Relaxed surfaces of Co4AgSb12 (Im-3)

Miller indices refer to the conventional cell with roughly a = 9.1 Å. A slab's termination, or an adsorbate's site, needn't be the most stable one. Unless it was free, the lattice is the bulk crystal's, which may come from another functional.

A (100) slab (2 Ag, 8 Co and 24 Sb atoms), relaxed in RPBE with the first 13 atoms held:
34
Lattice="9.2278 0 0 0 9.2278 0 0 0 22.1639" pbc="T T F"
Sb 3.15 1.558 10.35
Sb 6.078 1.558 10.35
Ag 4.614 4.614 10.35
Sb 3.15 7.669 10.35
Sb 6.078 7.669 10.35
Sb 1.558 4.614 11.814
Sb 7.669 4.614 11.814
Sb 0 1.464 11.908
Sb 0 7.764 11.908
Co 2.307 2.307 12.657
Co 6.921 2.307 12.657
Co 2.307 6.921 12.657
Co 6.921 6.921 12.657
Sb 3.101 0 7.3
Sb 6.127 0 7.3
Sb 4.614 3.193 7.622
Sb 4.614 6.035 7.622
Co 2.346 2.265 8.134
Co 6.882 2.265 8.134
Co 2.346 6.963 8.134
Co 6.882 6.963 8.134
Sb 0 1.462 8.738
Sb 1.481 4.614 8.732
Sb 7.747 4.614 8.732
Sb 0 7.766 8.738
Sb 4.614 3.175 13.011
Sb 4.614 6.053 13.011
Sb 2.548 0 13.919
Sb 6.68 0 13.919
Sb 1.457 3.052 14.939
Sb 7.77 3.052 14.939
Sb 1.457 6.176 14.939
Sb 7.77 6.176 14.939
Ag 0 0 15.275

A (100) slab (2 Ag, 8 Co and 24 Sb atoms), relaxed in RPBE with the first 17 atoms held:
34
Lattice="9.2278 0 0 0 9.2278 0 0 0 22.1639" pbc="T T F"
Sb 3.101 0 6.05
Sb 6.127 0 6.05
Sb 4.614 3.193 6.372
Sb 4.614 6.035 6.372
Co 2.346 2.265 6.884
Co 6.882 2.265 6.884
Co 2.346 6.963 6.884
Co 6.882 6.963 6.884
Sb 0 1.462 7.488
Sb 1.481 4.614 7.482
Sb 7.747 4.614 7.482
Sb 0 7.766 7.488
Sb 3.15 1.558 9.1
Sb 6.078 1.558 9.1
Ag 4.614 4.614 9.1
Sb 3.15 7.669 9.1
Sb 6.078 7.669 9.1
Sb 0 1.466 10.535
Sb 0 7.762 10.535
Sb 1.483 4.614 10.563
Sb 7.745 4.614 10.563
Co 2.265 2.288 11.361
Co 6.963 2.288 11.361
Co 2.265 6.939 11.361
Co 6.963 6.939 11.361
Sb 4.614 3.167 11.717
Sb 4.614 6.06 11.717
Sb 2.476 0 12.624
Sb 6.752 0 12.624
Sb 1.454 3.05 13.66
Sb 7.773 3.05 13.66
Sb 1.454 6.177 13.66
Sb 7.773 6.177 13.66
Ag 0 0 14.045

A (100) slab (2 Ag, 8 Co and 24 Sb atoms), relaxed in RPBE with the first 17 atoms held:
34
Lattice="9.2278 0 0 0 9.2278 0 0 0 22.1639" pbc="T T F"
Ag 0 0 5.638
Sb 1.457 3.052 5.975
Sb 7.77 3.052 5.975
Sb 1.457 6.176 5.975
Sb 7.77 6.176 5.975
Sb 2.548 0 6.995
Sb 6.68 0 6.995
Sb 4.614 3.175 7.902
Sb 4.614 6.053 7.902
Co 2.307 2.307 8.257
Co 6.921 2.307 8.257
Co 2.307 6.921 8.257
Co 6.921 6.921 8.257
Sb 0 1.464 9.006
Sb 0 7.764 9.006
Sb 1.558 4.614 9.1
Sb 7.669 4.614 9.1
Sb 3.133 1.467 10.488
Sb 6.095 1.467 10.488
Sb 3.133 7.761 10.488
Sb 6.095 7.761 10.488
Ag 4.614 4.614 10.584
Sb 0 1.46 12.146
Sb 0 7.768 12.146
Sb 1.484 4.614 12.16
Sb 7.744 4.614 12.16
Co 2.355 2.245 12.715
Co 6.873 2.245 12.715
Co 2.355 6.983 12.715
Co 6.873 6.983 12.715
Sb 4.614 3.185 13.22
Sb 4.614 6.043 13.22
Sb 3.089 0 13.596
Sb 6.138 0 13.596

A (100) slab with OH added as an adsorbate (2 Ag, 8 Co, 1 H, 1 O and 24 Sb atoms), relaxed in RPBE with the first 17 atoms held:
36
Lattice="9.2278 0 0 0 9.2278 0 0 0 22.1639" pbc="T T F"
Sb 3.101 0 6.05
Sb 6.127 0 6.05
Sb 4.614 3.193 6.372
Sb 4.614 6.035 6.372
Co 2.346 2.265 6.884
Co 6.882 2.265 6.884
Co 2.346 6.963 6.884
Co 6.882 6.963 6.884
Sb 0 1.462 7.488
Sb 1.481 4.614 7.482
Sb 7.747 4.614 7.482
Sb 0 7.766 7.488
Sb 3.15 1.558 9.1
Sb 6.078 1.558 9.1
Ag 4.614 4.614 9.1
Sb 3.15 7.669 9.1
Sb 6.078 7.669 9.1
Sb 0 7.742 10.549
Sb -0.001 1.485 10.552
Sb 1.485 4.612 10.567
Sb 7.742 4.612 10.565
Co 2.274 2.303 11.365
Co 6.952 2.304 11.364
Co 2.277 6.92 11.363
Co 6.951 6.919 11.361
Sb 4.613 3.179 11.724
Sb 4.614 6.06 11.735
Sb 2.449 9.222 12.566
Sb 6.764 9.222 12.56
O 4.63 9.162 13.455
Sb 1.465 3.069 13.677
Sb 7.756 3.07 13.678
Sb 1.466 6.14 13.671
Sb 7.762 6.144 13.67
Ag 9.215 9.197 14.082
H 4.634 0.381 14.321

A (100) slab with OH added as an adsorbate (2 Ag, 8 Co, 1 H, 1 O and 24 Sb atoms), relaxed in RPBE with the first 17 atoms held:
36
Lattice="9.2278 0 0 0 9.2278 0 0 0 22.1639" pbc="T T F"
Sb 3.101 0 6.05
Sb 6.127 0 6.05
Sb 4.614 3.193 6.372
Sb 4.614 6.035 6.372
Co 2.346 2.265 6.884
Co 6.882 2.265 6.884
Co 2.346 6.963 6.884
Co 6.882 6.963 6.884
Sb 0 1.462 7.488
Sb 1.481 4.614 7.482
Sb 7.747 4.614 7.482
Sb 0 7.766 7.488
Sb 3.15 1.558 9.1
Sb 6.078 1.558 9.1
Ag 4.614 4.614 9.1
Sb 3.15 7.669 9.1
Sb 6.078 7.669 9.1
Sb 1.481 4.597 10.546
Sb 7.739 4.631 10.52
Sb 0.002 1.464 10.575
Sb 9.222 7.766 10.576
Co 6.952 2.321 11.346
Co 2.287 2.279 11.405
Co 2.276 6.927 11.395
Co 6.935 6.93 11.39
Sb 4.62 3.192 11.725
Sb 4.608 6.022 11.733
Sb 3.029 9.206 12.33
Sb 6.16 0.016 12.362
Sb 1.268 5.989 13.52
Sb 7.804 3.102 13.633
Sb 1.506 3.059 13.72
Sb 7.594 6.163 13.744
O 2.734 9.006 14.339
H 2.763 0.659 14.759
Ag 6.806 0.767 14.931

A (100) slab with OH added as an adsorbate (2 Ag, 8 Co, 1 H, 1 O and 24 Sb atoms), relaxed in RPBE with the first 17 atoms held:
36
Lattice="9.2278 0 0 0 9.2278 0 0 0 22.1639" pbc="T T F"
Ag 0 0 5.638
Sb 1.457 3.052 5.975
Sb 7.77 3.052 5.975
Sb 1.457 6.176 5.975
Sb 7.77 6.176 5.975
Sb 2.548 0 6.995
Sb 6.68 0 6.995
Sb 4.614 3.175 7.902
Sb 4.614 6.053 7.902
Co 2.307 2.307 8.257
Co 6.921 2.307 8.257
Co 2.307 6.921 8.257
Co 6.921 6.921 8.257
Sb 0 1.464 9.006
Sb 0 7.764 9.006
Sb 1.558 4.614 9.1
Sb 7.669 4.614 9.1
Sb 3.136 1.459 10.496
Sb 6.092 1.459 10.496
Sb 3.136 7.768 10.499
Sb 6.092 7.768 10.499
Ag 4.614 4.594 10.62
Sb 0 1.488 12.076
Sb 0 7.736 12.079
Sb 1.487 4.61 12.169
Sb 7.741 4.61 12.169
Co 2.345 2.235 12.723
Co 6.883 2.235 12.723
Co 2.342 6.988 12.727
Co 6.886 6.988 12.727
Sb 4.614 6.062 13.23
Sb 4.614 3.141 13.264
Sb 2.584 0.004 13.76
Sb 6.644 0.004 13.76
O 4.614 0.058 14.789
H 4.614 8.529 15.405

A (100) slab with OH added as an adsorbate (2 Ag, 8 Co, 1 H, 1 O and 24 Sb atoms), relaxed in RPBE with the first 17 atoms held:
36
Lattice="9.2278 0 0 0 9.2278 0 0 0 22.1639" pbc="T T F"
Ag 0 0 5.638
Sb 1.457 3.052 5.975
Sb 7.77 3.052 5.975
Sb 1.457 6.176 5.975
Sb 7.77 6.176 5.975
Sb 2.548 0 6.995
Sb 6.68 0 6.995
Sb 4.614 3.175 7.902
Sb 4.614 6.053 7.902
Co 2.307 2.307 8.257
Co 6.921 2.307 8.257
Co 2.307 6.921 8.257
Co 6.921 6.921 8.257
Sb 0 1.464 9.006
Sb 0 7.764 9.006
Sb 1.558 4.614 9.1
Sb 7.669 4.614 9.1
Sb 3.119 1.486 10.493
Sb 6.08 1.466 10.488
Sb 3.118 7.739 10.49
Sb 6.081 7.764 10.487
Ag 4.634 4.613 10.601
Sb 1.474 4.616 12.136
Sb 9.224 1.463 12.162
Sb 7.728 4.618 12.184
Sb 9.222 7.773 12.164
Co 6.859 2.246 12.712
Co 2.343 2.265 12.721
Co 2.341 6.966 12.722
Co 6.857 6.988 12.713
Sb 4.604 3.177 13.246
Sb 4.603 6.054 13.243
Sb 6.163 0.005 13.61
Sb 3.061 0.001 13.656
O 2.616 9.134 15.641
H 2.581 0.807 16.009

A (100) slab with O2H added as an adsorbate (2 Ag, 8 Co, 1 H, 2 O and 24 Sb atoms), relaxed in RPBE with the first 17 atoms held:
37
Lattice="9.2278 0 0 0 9.2278 0 0 0 22.1639" pbc="T T F"
Sb 3.101 0 6.05
Sb 6.127 0 6.05
Sb 4.614 3.193 6.372
Sb 4.614 6.035 6.372
Co 2.346 2.265 6.884
Co 6.882 2.265 6.884
Co 2.346 6.963 6.884
Co 6.882 6.963 6.884
Sb 0 1.462 7.488
Sb 1.481 4.614 7.482
Sb 7.747 4.614 7.482
Sb 0 7.766 7.488
Sb 3.15 1.558 9.1
Sb 6.078 1.558 9.1
Ag 4.614 4.614 9.1
Sb 3.15 7.669 9.1
Sb 6.078 7.669 9.1
Sb 7.745 4.629 10.522
Sb 0.007 1.465 10.572
Sb 1.486 4.599 10.564
Sb 0.001 7.766 10.576
Co 6.953 2.321 11.333
Co 2.29 2.279 11.412
Co 2.282 6.936 11.407
Co 6.94 6.926 11.384
Sb 4.623 3.195 11.73
Sb 4.613 6.026 11.736
Sb 6.177 0.016 12.344
Sb 3.121 9.222 12.284
Sb 1.282 5.978 13.543
Sb 7.785 3.087 13.633
Sb 1.5 3.034 13.727
Sb 7.617 6.131 13.723
O 3.338 9.2 14.38
Ag 6.485 0.916 14.934
O 2.017 9.168 15.052
H 1.934 8.206 15.227

A (100) slab with O2H added as an adsorbate (2 Ag, 8 Co, 1 H, 2 O and 24 Sb atoms), relaxed in RPBE with the first 17 atoms held:
37
Lattice="9.2278 0 0 0 9.2278 0 0 0 22.1639" pbc="T T F"
Sb 3.101 0 6.05
Sb 6.127 0 6.05
Sb 4.614 3.193 6.372
Sb 4.614 6.035 6.372
Co 2.346 2.265 6.884
Co 6.882 2.265 6.884
Co 2.346 6.963 6.884
Co 6.882 6.963 6.884
Sb 0 1.462 7.488
Sb 1.481 4.614 7.482
Sb 7.747 4.614 7.482
Sb 0 7.766 7.488
Sb 3.15 1.558 9.1
Sb 6.078 1.558 9.1
Ag 4.614 4.614 9.1
Sb 3.15 7.669 9.1
Sb 6.078 7.669 9.1
Sb 0 1.483 10.547
Sb 1.485 4.609 10.565
Sb 7.743 4.609 10.563
Sb 0 7.734 10.552
Co 2.277 2.302 11.361
Co 6.951 2.302 11.361
Co 2.277 6.916 11.369
Co 6.951 6.916 11.368
Sb 4.614 3.174 11.739
Sb 4.614 6.057 11.731
Sb 2.426 0.003 12.552
Sb 6.797 0.003 12.551
O 4.625 0.087 13.524
Sb 1.474 3.036 13.689
Sb 7.758 3.039 13.685
Sb 1.458 6.105 13.659
Sb 7.765 6.109 13.662
Ag 9.225 0.026 14.075
O 4.624 8.455 14.729
H 4.63 9.14 15.426
